Relaxed structures: amorphous Zn67Sn33 oxide

A learned potential made each cell by melting and quenching, and DFT then relaxed it at 0 K.

A cell of the glass, with its volume free (O57Sn14Zn29), relaxed in r2SCAN+rVV10:
100
Lattice="10.6554 0 0 0 10.6554 0 0 0 10.6554" pbc="T T T"
O 5.776 0.247 0.054
O 9.095 6.245 0.171
O 3.812 2.718 0.387
O 7.432 8.331 0.405
Zn 5.524 3.429 0.774
Zn 4.078 0.809 0.855
Zn 8.686 4.44 0.901
O 2.327 6.058 0.922
O 10.486 8.871 0.866
Zn 1.95 2.876 0.963
Zn 5.548 7.79 1.017
Sn 7.237 10.354 1.298
Zn 1.185 7.494 1.379
Zn 1.097 10.439 1.508
Sn 9.014 7.636 1.624
O 2.502 9.01 1.627
O 6.806 4.395 1.65
O 4.753 6.73 2.378
O 5.764 9.347 2.372
O 6.754 1.175 2.63
O 9.39 3.657 2.591
Zn 2.955 5.332 2.572
O 10.538 6.824 2.695
O 8.523 9.408 2.709
O 0.169 0.891 2.792
O 3.897 1.095 2.803
O 1.97 3.408 2.854
O 7.854 6.651 3.005
Zn 3.498 8.189 3.096
Zn 7.901 2.557 3.291
O 4.488 4.236 3.269
Sn 6.112 5.463 3.251
Zn 0.233 2.738 3.491
Sn 5.383 0.103 3.815
Zn 9.06 5.093 3.862
O 0.96 9.196 3.959
Sn 9.852 10.322 4.029
Sn 3.487 2.683 4.052
O 2.462 6.667 4.143
Zn 7.473 8.189 4.263
O 7.267 4.157 4.391
O 3.839 9.494 4.538
Sn 0.547 7.325 4.55
O 8.625 1.189 4.662
O 6.038 6.764 4.914
O 5.144 1.757 5.173
O 10.153 5.787 5.201
O 9.218 8.619 5.205
O 6.407 9.588 5.175
Zn 2.1 10.31 5.239
O 2.405 1.588 5.366
O 10.622 3.016 5.488
O 3.04 4.046 5.609
Zn 4.906 8.281 5.675
Zn 3.302 5.863 5.814
O 0.113 0.076 5.896
Zn 6.417 3.145 5.854
Sn 9.448 1.634 6.483
Zn 6.869 6.21 6.551
O 0.753 7.73 6.584
Sn 1.617 3.119 6.683
Zn 4.206 0.93 6.793
O 3.923 7.226 6.954
Zn 6.977 9.72 7.041
O 5.962 4.566 7.119
Zn 10.287 5.745 7.101
Sn 10.043 9.182 7.085
O 7.883 2.666 7.169
O 2.808 10.161 7.212
O 8.631 10.64 7.458
Zn 2.367 8.262 7.621
O 1.199 4.86 7.715
O 6.697 7.863 7.741
O 8.492 5.69 7.776
O 5.713 0.282 7.891
O 0.327 1.986 7.952
O 3.011 2.169 7.983
Sn 7.342 4.093 8.578
Zn 4.891 6.503 8.648
O 0.53 9.882 8.633
O 9.332 8.26 8.717
Sn 1.874 0.633 8.803
Zn 4.204 3.217 9.097
O 3.704 5.034 9.057
Zn 5.002 9.784 9.236
Zn 7.005 1.124 9.278
Sn 7.894 7.096 9.31
O 1.805 7.416 9.274
O 6.056 2.838 9.511
O 6.501 5.706 9.62
Sn 1.887 5.461 9.654
Zn 10.351 2.558 9.817
O 8.683 3.415 9.909
O 4.734 8.02 9.941
Zn 9.781 9.809 9.966
O 3.239 10.437 9.993
O 8.451 0.426 10.504
O 0.882 3.972 10.45
Zn 2.905 8.484 10.459
O 1.041 1.24 10.642

A cell of the glass, with its volume free (O56Sn14Zn28), relaxed in r2SCAN+rVV10:
98
Lattice="10.5743 0 0 0 10.5743 0 0 0 10.5743" pbc="T T T"
O 5.065 8.319 0.054
Zn 9.237 9.312 0.138
O 5.095 2.897 0.21
Zn 6.69 7.208 0.34
O 0.378 8.117 0.281
O 7.561 3.852 0.436
Zn 6.195 9.949 0.515
Zn 1.513 4.506 0.65
O 10.52 0.059 0.794
O 5.348 5.723 0.77
Zn 1.716 9.732 0.792
O 8.086 1.162 0.907
O 7.639 8.714 1.06
O 10.245 5.39 1.212
O 2.955 0.992 1.297
Zn 4.045 7.337 1.302
Zn 6.419 2.003 1.526
O 0.483 2.647 1.45
O 2.875 3.992 1.933
Zn 10.36 7.182 1.982
O 2.748 8.698 2.058
Sn 9.648 1.273 2.23
Zn 4.679 4.494 2.192
O 5.826 0.144 2.268
Zn 4.005 10.286 2.596
Sn 2.126 2.318 2.722
Zn 0.009 4.524 2.934
Zn 7.31 9.419 2.907
O 3.928 6.435 3.04
O 6.017 3.184 3.071
O 9.165 2.971 3.169
O 1.042 6.365 3.224
O 9.191 8.128 3.235
O 0.745 0.868 3.457
O 8.503 0.236 3.557
O 6.952 5.805 3.566
O 3.542 1.376 3.843
Sn 7.729 4.011 3.875
Sn 2.408 7.591 3.879
O 1.2 3.472 4.202
Zn 5.362 6.669 4.212
O 6.572 8.3 4.437
O 3.82 9.117 4.402
Zn 9.929 9.713 4.433
Zn 5.253 1.978 4.531
O 9.366 5.279 4.501
Sn 8.289 7.007 4.632
Zn 2.303 10.538 4.65
O 1.128 8.966 4.744
Zn 0.312 2.033 5.336
Zn 7.853 0.873 5.41
Zn 0.746 4.966 5.454
O 6.005 0.457 5.571
O 4.772 3.677 5.611
O 7.483 3.166 5.679
O 1.866 6.61 5.842
O 9.668 0.576 5.915
Sn 5.257 9.108 5.879
O 4.7 6.915 6.021
O 9.033 8.254 6.028
O 2.011 1.219 6.076
Zn 0.424 7.959 6.338
O 7.416 6.111 6.434
Zn 3.343 2.689 6.466
O 10.444 3.572 6.667
Sn 6.181 4.523 6.725
O 2.388 4.315 7.083
Sn 3.337 6.102 7.239
O 3.777 9.486 7.2
Zn 8.73 3.008 7.393
O 6.449 8.765 7.51
Zn 9.753 0.02 7.822
Sn 2.224 0.129 7.773
Sn 8.136 7.52 7.844
O 10.051 6.722 7.901
O 0.834 9.149 7.874
O 3.648 1.635 8.054
O 8.216 1.279 8.215
O 4.918 5.202 8.227
O 7 3.657 8.299
Zn 6.868 10.52 8.328
O 0.642 1.319 8.434
Sn 0.977 3.609 8.393
O 2.895 7.343 8.73
O 8.664 9.215 8.865
Zn 4.243 8.949 9.038
Sn 0.915 7.336 9.131
O 9.759 3.465 9.33
O 1.268 5.366 9.479
O 7.609 6.279 9.465
O 5.465 0.313 9.623
O 2.725 10.241 9.705
Zn 8.266 2.267 9.923
O 2.173 2.922 9.915
Sn 6.036 4.503 9.888
Sn 3.804 1.545 10.047
Zn 0.672 1.606 10.356
Zn 9.046 4.995 10.375

A cell of the glass, with its volume free (O57Sn14Zn29), relaxed in r2SCAN+rVV10:
100
Lattice="10.6957 0 0 0 10.6957 0 0 0 10.6957" pbc="T T T"
O 3.543 0.793 0.008
Zn 8.287 3.86 0.314
O 1.002 7.94 0.265
Sn 0.892 4.485 0.515
Zn 0.25 9.706 0.454
O 7.888 5.804 0.661
O 6.569 3.194 0.77
Sn 2.929 7.654 0.763
O 9.966 3.201 0.855
Zn 5.959 5.952 1.02
O 6.017 10.608 1.2
Sn 9.338 7.101 1.331
Zn 8 10.579 1.297
O 0.645 0.831 1.384
Zn 3.923 3.736 1.467
O 4.872 7.52 1.504
O 9.347 9.111 1.532
Sn 2.58 0.829 1.839
Zn 5.999 1.768 1.783
O 0.132 5.843 1.773
O 2.916 9.506 1.801
O 2.068 3.995 2.077
Zn 5.163 9.226 2.238
Zn 10.046 2.136 2.438
O 4.094 1.945 2.482
O 5.144 4.9 2.491
O 8.716 0.693 2.906
O 2.665 7.114 2.856
Zn 1.544 5.526 3.215
O 8.773 6.838 3.22
Zn 4.346 6.346 3.533
Zn 9.952 10.041 3.532
O 6.504 2.173 3.686
Zn 6.332 4.058 3.694
O 0.481 8.669 3.75
O 2.005 0.352 3.774
Sn 2.417 9.046 3.794
O 4.491 9.777 3.95
O 9.511 2.915 4.13
Zn 4.91 1.011 4.178
Zn 7.495 6.685 4.595
Zn 10.163 7.269 4.588
O 5.64 7.086 4.739
Sn 8.126 1.537 4.768
O 0.858 5.953 5.028
O 1.728 3.035 5.13
Zn 0.066 3.991 5.087
O 7.1 4.803 5.253
O 3.603 5.296 5.277
O 9.352 10.694 5.399
O 6.634 0.155 5.46
O 3.005 8.259 5.543
Zn 2.01 1.139 5.581
Zn 4.962 8.738 5.553
O 8.69 7.784 5.731
O 4.172 1.747 5.783
Sn 3.318 3.515 6.282
Sn 7.87 9.452 6.317
Zn 5.527 5.835 6.382
Sn 2.335 6.581 6.405
O 7.688 2.301 6.606
O 1.423 10.372 6.646
O 9.973 4.409 6.83
Zn 5.451 0.88 7.027
Sn 7.973 4.224 7.059
O 6.106 8.803 7.056
Zn 10.457 0.24 7.395
O 4.856 4.079 7.529
O 2.211 2.378 7.622
O 7.245 6.006 7.576
O 4.085 6.744 7.615
O 2.163 4.928 7.655
O 1.396 7.731 7.834
O 8.699 10.213 7.928
O 3.995 10.596 8.109
Sn 0.578 3.613 8.195
O 10.107 1.97 8.306
Sn 2.276 9.54 8.291
Zn 8.14 1.493 8.64
Zn 5.482 7.775 8.632
O 6.113 1.181 8.893
O 7.784 3.611 9.015
Sn 3.907 5.221 9.028
Zn 2.997 2.003 9.332
Zn 0.293 7.069 9.283
Zn 7.696 6.253 9.405
O 0.828 10.386 9.383
O 10.681 5.134 9.496
Zn 5.952 3.051 9.596
Zn 8.392 9.368 9.632
O 5.568 6.07 9.798
O 3.62 8.697 9.787
O 6.478 8.968 9.815
O 9.154 7.576 9.902
Sn 5.072 10.38 9.913
O 1.38 2.924 10.02
O 4.114 3.52 10.142
Zn 10.555 1.504 10.262
O 8.788 0.532 10.377
O 2.672 5.802 10.574

A cell of the glass, with its volume free (O56Sn14Zn28), relaxed in r2SCAN+rVV10:
98
Lattice="10.6084 0 0 0 10.6084 0 0 0 10.6084" pbc="T T T"
O 2.341 8.376 0.146
O 7.119 4.848 0.164
O 9.601 4.214 0.351
Zn 5.846 8.245 0.435
O 5.117 10.135 0.415
O 4.99 6.571 0.634
O 10.272 1.033 0.699
O 7.869 8.679 0.692
O 7.404 2.174 0.802
O 1.928 3.173 1.037
Sn 0.86 4.872 0.994
Zn 8.518 6.845 0.951
Sn 9.727 9.618 1.281
O 10.404 7.631 1.527
O 2.454 6.069 1.64
Sn 1.432 1.294 1.807
Sn 7.572 4.136 1.956
Sn 1.922 8.062 2.114
O 1 9.893 2.131
Zn 4.378 5.881 2.269
Zn 7.646 1.132 2.446
Zn 4.495 10.438 2.35
O 8.197 5.928 2.545
O 5.669 4.228 2.792
O 0.224 4.802 2.873
O 3.708 8.756 2.87
O 8.75 10.262 2.866
O 3.04 1.12 3.047
O 5.829 1.04 3.084
O 8.366 2.858 3.241
Zn 4.533 2.441 3.392
Zn 9.951 6.493 3.368
O 0.401 1.577 3.535
Zn 10.32 3.304 3.847
O 1.236 7.212 3.786
O 6.422 8.849 4.023
O 4.415 6.394 4.129
Zn 9.689 0.214 4.442
O 3.667 3.748 4.532
Zn 6.44 0.084 4.773
Zn 1.852 0.877 4.801
Sn 4.584 8.479 4.792
Sn 5.536 4.823 4.861
Zn 2.546 6.223 4.854
Zn 7.535 7.677 5.141
Zn 7.84 2.664 5.161
O 9.487 7.191 5.172
O 7.284 5.643 5.257
Zn 0.692 8.137 5.39
O 0.57 10.075 5.409
O 8.1 0.764 5.535
O 4.583 10.47 5.465
O 6.066 3.009 5.627
O 9.547 3.462 5.653
O 2.849 8.058 5.69
Zn 9.075 5.428 5.963
O 1.497 2.336 6.127
O 1.713 5.213 6.293
O 5.804 7.756 6.298
Sn 2.964 3.684 6.402
O 4.565 5.05 6.686
Zn 4.417 0.615 7.224
Zn 10.378 9.642 7.191
O 8.485 9.179 7.315
Sn 10.456 2.849 7.375
Zn 2.739 8.573 7.529
Zn 8.001 0.598 7.554
Zn 5.84 3.275 7.575
O 9.907 4.993 7.705
O 0.81 7.999 7.679
O 10.139 0.879 7.825
O 3.822 2.549 7.808
Sn 5.406 6.623 7.838
Zn 0.991 6.012 7.89
O 6.123 1.342 8.086
O 3.119 10.276 8.245
O 6.644 5.004 8.254
O 3.634 7.149 8.481
O 8.66 2.91 8.623
O 1.076 2.868 8.963
O 6.306 7.959 9.107
Sn 8.506 4.883 9.217
Sn 8.165 8.716 9.206
Zn 0.592 0.621 9.458
O 7.843 0.125 9.605
O 8.942 6.823 9.613
O 3.578 4.627 9.665
Sn 2.933 2.744 9.768
Zn 0.596 7.789 9.806
O 1.114 5.918 9.875
O 10.159 9.395 9.871
Sn 6.175 1.082 10.14
Zn 3.363 9.854 10.078
Zn 3.158 6.514 10.256
Zn 9.132 2.256 10.41
Zn 5.315 4.628 10.352
O 2.286 0.873 10.534
O 4.8 2.456 10.563
